Relaxed structures: amorphous Ga17Ge14Se57Te12

A learned potential made each cell by melting and quenching, and DFT then relaxed it at 0 K.

A cell of the glass, with its volume free (Ga16Ge14Se56Te12), relaxed in r2SCAN+rVV10:
98
Lattice="14.1743 0 0 0 14.1743 0 0 0 14.1743" pbc="T T T"
Se 3.479 8.843 0.008
Se 7.016 8.866 0.31
Te 12.072 10.655 0.551
Se 1.391 2.351 0.682
Te 6.811 4.465 0.852
Te 4.322 5.574 0.913
Ge 1.978 10.571 0.943
Se 0.81 6.244 0.989
Se 2.76 12.782 0.982
Ge 13.909 4.048 1.145
Se 11.621 6.91 1.593
Ga 5.237 8.059 1.717
Se 8.149 13.693 1.825
Se 6.539 12.016 2.226
Se 4.87 1.384 2.622
Se 7.354 6.199 2.629
Te 11.808 12.807 2.581
Se 0.959 9.539 2.741
Ga 9.647 6.794 2.767
Ga 4.366 13.181 2.812
Se 0.974 0.824 3.346
Se 9.171 2.812 3.261
Se 12.902 3.799 3.28
Se 2.419 4.458 3.377
Se 9.21 9.144 3.503
Se 4.904 9.176 3.793
Ge 8.822 0.555 3.891
Ga 7.032 10.208 3.912
Ge 14.063 11.634 3.966
Ge 0.707 3.011 4.286
Ge 5.368 1.993 4.832
Se 3.506 12.259 4.821
Se 12.598 9.64 4.855
Se 10.731 13.768 4.853
Se 10.086 5.892 5.082
Ga 8.384 4.056 5.157
Se 5.962 4.238 5.217
Ge 2.059 14.059 5.243
Te 2.867 6.029 5.383
Se 7.058 0.324 5.562
Ga 9.164 8.049 5.721
Se 7.947 11.359 5.854
Se 0.438 6.487 6.1
Se 0.088 13.463 6.44
Te 3.416 1.702 6.54
Ge 14.11 8.785 6.536
Se 12.26 3.924 6.8
Se 7.057 7.709 6.766
Te 0.549 3.183 6.876
Se 1.876 10.001 6.94
Te 10.774 9.884 6.99
Se 8.607 3.387 7.536
Ge 7.115 9.922 7.515
Ga 8.055 1.029 7.825
Se 5.077 10.787 8.137
Ga 0.941 11.917 8.059
Ga 10.869 2.688 8.226
Se 12.557 8.415 8.318
Te 3.662 6.628 8.479
Se 10.334 0.29 8.554
Se 3.024 13.116 8.86
Se 6.32 0.2 9.128
Se 8.875 10.33 9.15
Te 1.009 6.432 9.24
Se 9.354 6.543 9.436
Ga 4.265 8.983 9.449
Se 13.911 1.254 9.468
Se 3.339 2.873 9.727
Se 13.372 11.487 9.669
Ga 2.018 0.918 10.024
Se 6.768 3.799 10.37
Se 10.976 3.323 10.596
Ga 8.542 8.404 10.626
Se 2.447 9.785 10.835
Ge 13.632 13.519 10.795
Ga 10.334 0.984 11.003
Ga 9.009 4.765 10.96
Ge 3.169 11.99 11.02
Se 6.007 8.193 11.056
Ga 6.735 1.369 11.163
Se 2.103 6.635 11.623
Se 12.42 6.923 11.913
Ge 3.816 2.98 12.03
Se 1.624 13.632 12.066
Se 5.497 4.749 12.192
Se 5.263 11.949 12.223
Se 12.017 14.048 12.409
Se 8.564 0.751 12.499
Te 10.548 11.283 12.505
Se 1.552 3.182 12.648
Se 4.94 1.087 12.789
Se 9.492 8.917 12.759
Ge 5.433 9.639 12.909
Ge 0.281 7.182 13.015
Se 8.901 5.73 13.165
Te 0.207 10.014 13.159
Ga 11.279 5.728 13.729
Se 12.223 3.532 13.794

A cell of the glass, with its volume free (Ga18Ge14Se58Te12), relaxed in r2SCAN+rVV10:
102
Lattice="14.462 0 0 0 14.462 0 0 0 14.462" pbc="T T T"
Se 2.707 8.42 0.051
Se 5.024 2.487 0.188
Te 13.084 3.424 0.397
Ga 14.206 0.965 0.495
Se 13.511 8.509 0.642
Ge 2.72 2.922 0.652
Se 5.662 9.978 0.775
Ge 7.536 11.321 1.032
Se 12.085 11.792 0.999
Se 10.574 0.69 1.084
Ga 2.315 6.263 1.063
Ga 8.19 0.717 1.367
Se 1.463 11.725 1.492
Ge 10.641 3.134 1.67
Ga 13.904 10.527 1.989
Se 4.314 6.079 2.401
Se 9.394 10.476 2.404
Se 7.032 13.269 2.393
Ga 11.81 13.552 2.535
Se 0.515 5.561 2.571
Se 13.814 0.432 2.848
Se 10.789 7.085 2.817
Se 7.485 2.48 2.907
Te 1.876 3.04 3.127
Ga 1.209 13.335 3.179
Te 3.325 0.458 3.394
Se 2.944 9.46 3.569
Se 7.294 7.35 3.964
Ge 9.282 8.551 3.972
Ga 8.829 12.317 3.961
Se 11.387 2.579 4.15
Ge 3.232 7.162 4.164
Se 13.495 9.893 4.264
Se 12.152 6.62 4.645
Se 10.745 13.435 4.637
Ga 9.002 2.436 4.717
Se 1.06 6.387 4.721
Te 5.172 10.815 4.748
Ga 1.189 10.045 5.199
Se 5.308 2.937 5.27
Ge 11.41 4.562 5.549
Ge 6.095 8.536 5.653
Te 1.001 12.653 5.738
Se 10.351 9.582 5.796
Se 7.334 12.055 5.813
Ga 2.98 14.406 5.982
Se 9.012 4.61 6.053
Se 4.455 6.9 6.152
Se 8.6 0.939 6.601
Te 3.379 3.805 6.664
Ga 6.18 1.438 6.962
Se 1.605 1.796 7.004
Se 12.743 0.655 7.113
Se 13.162 4.47 7.096
Se 2.04 8.816 7.119
Ga 8.516 10.405 7.164
Se 4.884 13.973 7.304
Se 7.029 8.644 7.773
Ga 8.835 2.997 7.948
Se 12.613 11.226 8.064
Ga 12.486 2.605 8.484
Te 10.8 7.738 8.603
Ge 12.787 13.474 8.827
Se 6.632 2.749 8.975
Se 0.62 9.145 9.003
Se 1.668 5.165 9.112
Se 9.152 11.642 9.066
Te 4.394 4.366 9.254
Ga 1.411 0.943 9.437
Se 3.775 11.671 9.465
Se 10.476 3.328 9.583
Ga 11.005 10.244 9.596
Se 0.541 13.22 9.624
Ge 1.546 7.182 10.225
Se 14.146 2.469 10.37
Se 6.745 13.748 10.43
Se 11.131 14.108 10.424
Ga 2.227 10.349 10.642
Se 3.42 1.153 10.702
Se 9.98 6.647 10.713
Se 3.66 8.22 10.721
Ge 4.413 13.462 10.898
Se 7.314 9.428 11.264
Ge 12.578 1.042 11.717
Te 6.656 5.108 11.713
Se 14.446 6.983 11.968
Ge 9.419 8.603 12.022
Se 11.297 10.02 11.953
Se 0.768 10.905 12.398
Te 11.375 3.195 12.657
Ge 6.929 13.527 12.783
Te 4.695 6.823 12.937
Se 4.665 12.897 13.222
Se 13.277 13.956 13.318
Ge 0.603 8.778 13.414
Se 7.696 1.171 13.503
Ga 6.684 8.705 13.462
Se 8.665 12.042 13.564
Se 1.924 4.672 13.783
Se 8.813 7.796 14.177
Se 2.011 0.847 14.261
Te 6.417 4.606 14.412

A cell of the glass, with its volume free (Ga16Ge14Se56Te12), relaxed in r2SCAN+rVV10:
98
Lattice="14.3151 0 0 0 14.3151 0 0 0 14.3151" pbc="T T T"
Ga 9.578 11.576 0.007
Se 13.612 7.64 0.332
Ga 12.298 5.575 0.392
Se 0.779 12.25 0.445
Te 4.582 2.67 0.485
Se 6.685 6.433 0.5
Ge 6.746 1.365 0.828
Se 11.375 10.309 0.824
Ge 3.214 13.165 0.917
Se 7.393 10.955 0.968
Se 9.796 13.885 1.048
Se 13.225 1.44 1.059
Se 3.096 7.899 1.076
Se 1.511 4.077 1.335
Ga 1.218 6.503 1.347
Se 8.578 3.036 1.377
Se 3.922 11.132 2.09
Ga 0.025 13.85 2.123
Ge 7.436 5.088 2.299
Ga 7.957 12.774 2.376
Se 11.932 4.684 2.522
Ga 13.831 3.31 2.641
Te 8.016 8.624 2.636
Se 6.369 0.192 2.84
Te 13.863 9.027 2.801
Ga 10.263 9.949 2.88
Se 2.27 14.226 3.118
Ga 10.724 13.745 3.333
Se 9.102 6.236 3.394
Se 5.622 4.17 3.527
Se 0.783 7.014 3.7
Se 12.931 13.148 3.861
Ge 2.899 12.006 3.995
Se 9.327 11.87 4.201
Se 11.861 8.701 4.264
Te 9.552 1.368 4.716
Se 0.393 2.552 4.688
Se 0.9 10.997 4.93
Se 3.98 8.718 5.078
Se 4.603 12.635 5.506
Te 3.01 4.902 5.737
Ge 5.688 5.137 5.727
Se 6.869 7.14 6.117
Te 12.893 3.494 6.181
Ga 2.021 9.312 6.291
Ga 4.767 10.446 6.531
Te 11.417 1.283 6.725
Te 3.391 2.302 6.899
Se 10.338 5.447 7.103
Se 0.499 7.754 7.243
Te 7.402 14.108 7.324
Se 6.699 3.769 7.41
Se 10.596 9.151 7.514
Se 6.862 9.918 7.581
Ge 8.025 5.725 7.659
Ge 2.181 6.294 7.924
Se 0.274 13.912 7.944
Se 2.917 10.672 8.191
Se 4.064 14.194 8.521
Se 4.231 6.992 8.75
Se 10.833 12.709 8.742
Ge 10.48 7.162 8.758
Te 7.145 11.923 9.069
Ga 2.623 3.124 9.255
Se 1.027 4.851 9.341
Ge 11.345 10.487 9.333
Se 7.591 1.013 9.55
Se 13.68 10.499 9.553
Ga 13.102 12.838 9.566
Ge 1.949 13.876 9.563
Se 8.333 6.817 9.751
Ga 3.506 8.99 9.842
Te 10.768 3.135 10.134
Se 12.309 7.127 10.233
Ge 5.292 0.937 10.327
Se 0.959 1.599 10.472
Se 4.513 3.109 10.701
Se 5.768 9.578 10.706
Se 2.244 12.35 11.291
Ga 11.65 5.165 11.415
Se 10.323 9.745 11.399
Se 1.91 8.724 11.618
Se 12.768 13.648 11.82
Se 7.288 3.904 11.987
Se 9.259 11.778 11.958
Se 3.841 5.634 12.305
Se 5.25 13.847 12.298
Te 10.776 1.815 12.558
Se 1.86 1.423 12.708
Ga 0.604 13.431 12.688
Se 13.696 4.745 12.802
Se 5.481 9.261 13.002
Ge 3.523 7.871 13.091
Se 7.362 0.047 13.206
Ge 9.179 3.684 13.392
Se 10.226 5.903 13.381
Ge 5.639 4.714 13.545
Ga 0.274 2.816 13.918

A cell of the glass, with its volume free (Ga18Ge14Se58Te12), relaxed in r2SCAN+rVV10:
102
Lattice="14.5733 0 0 0 14.5733 0 0 0 14.5733" pbc="T T T"
Te 6.242 11.325 0.056
Se 9.862 11.417 0.155
Se 3.506 7.419 0.749
Ga 1.213 2.135 0.819
Se 2.933 3.805 1.011
Se 13.446 9.263 1.33
Ga 0.73 13.2 1.438
Se 12.985 14.014 1.485
Ga 7.981 0.176 1.658
Se 2.364 0.31 1.771
Ga 11.671 7.817 1.911
Se 6.112 9.609 1.852
Ga 14.041 5.218 2.039
Se 13.834 2.803 2.231
Se 8.217 4.964 2.207
Se 9.824 1.548 2.428
Se 6.122 1.484 2.513
Ge 10.005 11.277 2.48
Se 9.614 8.935 2.855
Se 1.304 11.485 3.024
Ge 7.97 2.788 3.149
Se 6.356 5.921 3.308
Ge 13.807 10.433 3.287
Se 8.261 12.732 3.33
Se 12.083 5.953 3.351
Se 1.192 6.013 3.499
Ga 6.375 11.152 3.702
Te 11.965 12.242 3.903
Se 3.65 8.779 4.3
Se 4.587 12.501 4.433
Te 0.449 2.983 4.561
Ga 13.947 6.819 4.829
Te 3.625 2.206 5.09
Ga 9.315 8.721 5.256
Se 13.619 9.189 5.299
Te 13.704 0.683 5.464
Ge 7.36 5.635 5.468
Te 3.577 6.545 5.521
Se 6.973 9.484 5.456
Se 7.932 3.226 5.569
Se 11.584 2.053 5.702
Ga 3.515 10.774 5.673
Se 9.539 6.439 5.862
Te 5.919 1.582 6.596
Te 1.178 11.427 6.647
Se 10.331 10.345 6.689
Se 13.721 5.66 6.898
Se 2.237 2.904 7.106
Te 5.678 6.318 7.286
Ge 8.074 10.646 7.295
Se 7.428 12.884 7.427
Se 4.027 14.193 7.43
Se 4.496 10.295 7.885
Ge 11.393 2.222 8.065
Ga 14.409 7.239 8.472
Se 10.276 4.193 8.615
Ga 5.379 12.435 8.603
Se 10.387 0.156 8.711
Te 2.104 0.784 8.728
Ga 2.117 10.114 8.721
Se 13.548 9.466 8.759
Se 2.241 7.666 8.976
Se 7.259 9.24 9.053
Se 13.391 2.079 9.45
Se 4.265 3.973 9.519
Se 13.514 12.607 9.732
Se 10.464 7.448 9.916
Ge 12.333 0.067 10.018
Se 9.724 11.587 10.229
Se 7.491 1.714 10.511
Ge 9.125 9.267 10.464
Se 2.043 11.693 10.532
Ga 9.062 3.618 10.563
Ga 12.537 8.343 10.577
Se 7.549 5.549 10.739
Se 13.802 6.25 10.726
Te 2.488 2.772 10.885
Ga 6.026 3.659 11.05
Se 5.765 12.673 10.958
Ga 1.415 7.162 11.244
Ge 11.824 11.797 11.233
Ge 4.101 11.155 11.53
Se 4.724 8.84 11.61
Se 2.869 5.454 12.183
Se 12.394 9.892 12.536
Te 11.442 14.155 12.49
Se 8.166 9.005 12.573
Se 1.057 8.951 12.779
Se 9.789 3.403 12.905
Ga 7.815 1.887 12.971
Se 14.513 1.978 13.299
Ge 7.95 5.273 13.301
Se 6.004 3.46 13.48
Ge 3.263 8.884 13.507
Se 0.642 12.583 13.597
Ga 10.231 9.219 13.718
Ge 13.75 14.377 13.814
Se 7.898 14.297 13.907
Se 3.659 11.323 14.005
Ge 2.073 5.645 14.437
Se 14.305 5.871 14.357
Se 10.808 7.051 14.422

A cell of the glass, with its volume free (Ga16Ge14Se56Te12), relaxed in r2SCAN+rVV10:
98
Lattice="14.1485 0 0 0 14.1485 0 0 0 14.1485" pbc="T T T"
Te 14.038 9.561 0.078
Se 7.717 2.879 0.448
Ge 4.591 6.134 0.569
Ge 1.036 13.636 0.694
Ge 5.439 2.492 0.778
Ga 4.872 13.151 0.852
Se 1.035 1.841 1.001
Se 8.575 10.112 0.953
Se 11.638 4.065 1.101
Te 2.074 6.066 1.15
Ga 11.923 0.085 1.186
Se 5.345 8.231 1.178
Ga 7.735 7.897 1.299
Se 9.66 13.563 1.575
Te 12.529 8.008 1.83
Ge 2.115 10.271 1.831
Se 5.097 4.43 2.158
Se 4.893 0.819 2.394
Se 5.276 11.307 2.502
Te 11.299 10.292 2.8
Se 1.128 12.408 2.795
Ga 11.685 3.068 3.307
Se 12.639 0.8 3.416
Se 7.847 7.248 3.62
Se 10.065 6.448 3.774
Ga 10.287 0.219 3.891
Se 9.36 2.475 4.017
Te 2.402 2.979 4.109
Se 1.13 9.3 4.087
Ge 13.51 10.937 4.054
Te 6.561 12.761 4.061
Se 13.17 4.73 4.189
Se 3.681 7.414 5.327
Te 2.968 11.165 5.33
Se 7.441 10.705 5.35
Se 2.519 0.857 5.48
Se 4.314 3.995 5.526
Te 10.481 12.295 5.494
Se 13.012 12.403 5.877
Se 12.724 8.263 5.97
Ge 9.633 6.1 6.103
Ga 8.492 2.792 6.322
Se 7.572 4.944 6.391
Ge 13.159 4.202 6.47
Se 4.62 12.805 6.529
Se 6.556 1.193 6.556
Ga 4.224 1.953 6.902
Ga 3.193 5.73 6.932
Ge 3.495 9.138 6.911
Se 13.484 1.963 7.053
Se 9.12 8.064 7.309
Ge 6.36 11.379 7.418
Se 11.103 4.843 7.47
Se 0.892 5.285 7.704
Ga 0.071 7.609 7.749
Se 9.681 1.331 7.775
Ge 11.363 8.635 7.901
Se 1.365 13.093 8.257
Se 5.363 9.469 8.371
Se 1.768 9.098 8.485
Se 10.894 10.78 8.642
Ga 7.537 0.514 8.76
Ga 11.863 1.772 8.816
Te 4.811 5.952 8.936
Se 3.355 2.473 9.027
Se 7.732 12.297 9.073
Se 12.615 7.48 9.528
Ge 2.623 0.335 9.72
Se 11.817 13.691 9.653
Ge 14.026 13.095 10.121
Te 8.548 5.289 10.203
Se 12.299 3.566 10.371
Se 4.38 13.115 10.42
Se 7.067 1.91 10.571
Ga 11.579 10.514 10.958
Se 13.975 10.931 11.037
Ga 3.502 6.206 11.159
Se 0.94 0.689 11.376
Se 1.718 4.606 11.59
Se 7.199 9.046 11.624
Ga 5.52 0.595 11.773
Te 10.296 4.066 11.857
Se 14.081 6.052 12.006
Se 2.969 8.396 11.973
Se 9.937 11.956 12.079
Ga 7.524 6.77 12.235
Se 10.996 8.516 12.177
Se 10.165 1.333 12.298
Se 5.408 5.389 12.573
Ge 9.133 9.847 12.812
Se 4.048 2.032 13.081
Ge 1.28 7.526 13.327
Se 6.723 13.22 13.344
Se 2.854 12.514 13.783
Se 13.174 12.883 13.829
Te 12.67 2.176 13.924
Ga 8.446 0.743 13.984
Se 8.81 6.257 14.143

A cell of the glass, with its volume free (Ga18Ge14Se58Te12), relaxed in r2SCAN+rVV10:
102
Lattice="14.5435 0 0 0 14.5435 0 0 0 14.5435" pbc="T T T"
Ga 8.732 0.92 0.181
Ga 9.316 11.651 0.177
Ga 1.748 14.476 0.169
Se 13.674 10.266 0.281
Se 7.488 13.322 0.301
Se 14.471 3.798 0.4
Ge 13.483 12.527 1.058
Se 8.311 9.763 1.241
Se 3.577 5.053 1.254
Se 4.664 8.662 1.481
Te 10.192 8.126 1.668
Se 11.136 12.2 1.909
Ge 12.05 9.915 2.027
Se 0.908 7.197 2.207
Se 2.182 1.036 2.259
Se 9.63 1.622 2.273
Ga 6.548 13.821 2.535
Ga 0.014 4.899 2.62
Se 5.74 1.555 2.677
Se 7.9 4.903 2.692
Se 4.527 12.475 2.709
Se 12.878 1.324 2.998
Se 0.215 12.471 3.033
Ge 3.041 7.979 3.077
Ge 7.747 2.565 3.292
Se 12.469 5.701 3.396
Ge 0.401 0.228 3.543
Se 2.148 9.928 3.987
Ga 13.851 7.527 4.067
Se 8.246 13.315 4.092
Se 12.973 9.725 4.206
Se 1.366 3.73 4.264
Se 4.13 6.537 4.544
Se 6.3 9.972 4.563
Te 7.526 6.12 4.892
Se 12.203 2.388 5.036
Se 4.233 12.879 5.042
Ga 4.031 10.345 5.362
Ga 6.636 12.346 5.458
Se 8.164 2.588 5.672
Ga 2.341 5.486 5.674
Te 9.934 9.398 5.654
Se 0.751 0.324 5.854
Ga 14.491 2.584 5.979
Te 9.982 6.685 6.052
Te 4.007 1.823 6.172
Se 0.347 6.859 6.284
Ge 7.549 9.701 6.651
Te 6.529 1.083 6.872
Se 9.916 13.969 6.919
Ge 11.425 1.19 7.131
Ge 1.209 8.875 7.379
Se 3.537 9.152 7.383
Se 13.945 10.374 7.421
Te 3.679 4.211 7.535
Se 6.444 7.841 7.481
Se 7.2 11.777 7.725
Se 10.628 3.34 7.772
Se 0.138 3.366 8.203
Se 12.961 0.292 8.721
Te 11.315 12.825 8.863
Ga 12.532 3.814 9.092
Se 10.31 9.491 9.364
Se 2.094 11.943 9.388
Ga 0.104 10.642 9.711
Se 4.453 6.576 9.817
Ga 6.826 7.606 9.833
Se 1.02 8.253 9.845
Se 12.366 6.086 10.084
Se 4.827 13.872 10.054
Se 8.405 5.889 10.211
Se 8.734 1.97 10.264
Se 5.177 2.834 10.544
Ga 10.229 7.353 10.502
Se 1.377 0.827 10.583
Te 4.657 10.525 10.57
Ge 3.241 8.363 10.932
Ge 2.654 13.46 11.118
Se 12.694 2.709 11.31
Se 13.106 11.575 11.257
Se 6.764 9.356 11.426
Ge 11.116 10.198 11.482
Ga 2.975 2.238 11.551
Ga 4.704 4.978 11.651
Ge 6.96 1.659 11.773
Se 2.271 4.562 11.914
Se 6.182 13.934 11.96
Ga 10.279 2.352 12.054
Ge 12.149 4.877 12.202
Se 9.663 11.842 12.368
Se 11.105 8.165 12.673
Se 2.481 7.861 13.127
Se 10.082 4.489 13.188
Te 6.361 6.081 13.299
Se 10.63 0.461 13.416
Te 2.794 12.397 13.493
Te 13.763 6.058 13.833
Se 3.373 1.663 13.864
Se 7.196 2.597 13.902
Ga 2.327 3.815 14.244
Se 13.844 14.455 14.343
Ge 4.248 6.916 14.488
